Relaxed point defects in Ba4Ir2O9 (P-62m)

Each is one defect in a periodic cell, named by the atoms that it adds and removes. Nearby atoms may have rearranged, and its site needn't be the most stable one. Unless it was free, the lattice is the bulk crystal's, which may come from another functional.

One O vacancy (Ba24Ir12O53, net moment 0.7 μB), relaxed in r2SCAN:
89
Lattice="-5.0337 8.7187 0 -10.0703 -0.0017 -8.5607 10.0675 -17.4374 17.1214" pbc="T T T"
O -10.864 1.49 -6.25
O -8.451 -0.035 -6.228
O -11.572 5.805 -4.555
Ba -6.618 -0.007 -4.208
O -6.616 2.751 -4.199
Ba -11.77 2.946 -4.181
O -9.294 4.223 -4.203
Ir -10.021 5.705 -3.137
O -8.416 -0.062 -2.295
O -10.831 1.36 -2.282
Ba -8.352 -2.86 -2.183
O -5.751 -1.545 -2.22
Ba -3.255 -0.071 -2.216
Ba -8.408 2.865 -2.125
O -5.866 -4.276 -1.983
O -8.464 5.725 -2.011
O -5.685 1.436 -1.884
O -5.863 4.235 -1.891
Ir -10.024 -0.034 -1.224
Ba -6.607 -5.878 -0.007
Ba -1.682 -2.822 -0.004
O -9.152 -1.559 0.018
Ba -6.77 -0.041 0.005
O -1.765 0.033 -0.002
O -9.13 1.467 0.025
O -4.229 7.205 0.034
Ir -4.979 -8.748 1.264
Ir -0.026 0.027 1.258
O -0.872 -4.473 2.026
O -5.908 -4.256 1.963
O -3.438 -3.003 1.956
O -5.755 -1.494 1.961
O -5.76 1.487 1.989
O -3.408 3.001 2.047
Ba -3.36 -5.917 2.233
Ba -3.253 0.023 2.238
O -3.378 -8.765 2.337
O -5.752 -7.308 2.32
O -0.902 -1.326 2.35
Ba -3.674 5.894 2.301
Ir -5.029 -2.919 2.945
Ir 0.011 -5.833 3.011
Ba -1.576 -8.752 4.313
O 0.882 -7.187 4.347
O -1.593 -5.94 4.345
Ba -6.742 -5.719 4.319
O -4.293 -4.358 4.278
Ba -1.745 -3.004 4.339
O -6.634 -2.842 4.3
O -4.142 -1.578 4.294
O 0.721 -4.415 4.385
Ir -5.014 -2.936 5.624
Ir 0.003 -5.857 5.701
O -5.818 -7.332 6.247
O -3.398 -8.766 6.312
O -0.78 -1.434 6.293
Ba -3.38 -11.587 6.438
Ba 1.766 -8.763 6.438
Ba -3.39 -5.923 6.399
O -0.813 -13.03 6.593
O -0.722 -10.243 6.612
O -3.404 -3.024 6.595
O -0.728 -7.291 6.68
O 1.611 -5.804 6.676
O -0.856 -4.515 6.683
Ba -1.639 -14.564 8.579
Ba 3.401 -11.524 8.584
Ba -1.764 -8.837 8.599
O 3.359 -8.701 8.576
O -4.14 -7.227 8.579
O -1.359 -12.051 9.789
O 1.093 -10.809 9.809
O 1.551 -5.717 10.512
O 4.012 -13.243 10.573
O -0.739 -7.331 10.568
Ba 1.937 -8.544 10.817
Ba 1.622 -2.861 10.805
Ba 1.687 -14.781 10.875
O 4.245 -10.143 10.891
Ir -0.197 -11.312 11.023
Ir 5.005 -14.561 11.541
O 0.863 -10.445 12.555
O 5.936 -15.879 12.889
O 5.735 -13.114 12.875
Ba 3.317 -11.745 12.911
Ir 5.065 -14.554 14.236
O 4.226 -10.119 14.825
O 6.677 -14.453 15.209
Ir 5.031 -8.723 15.893
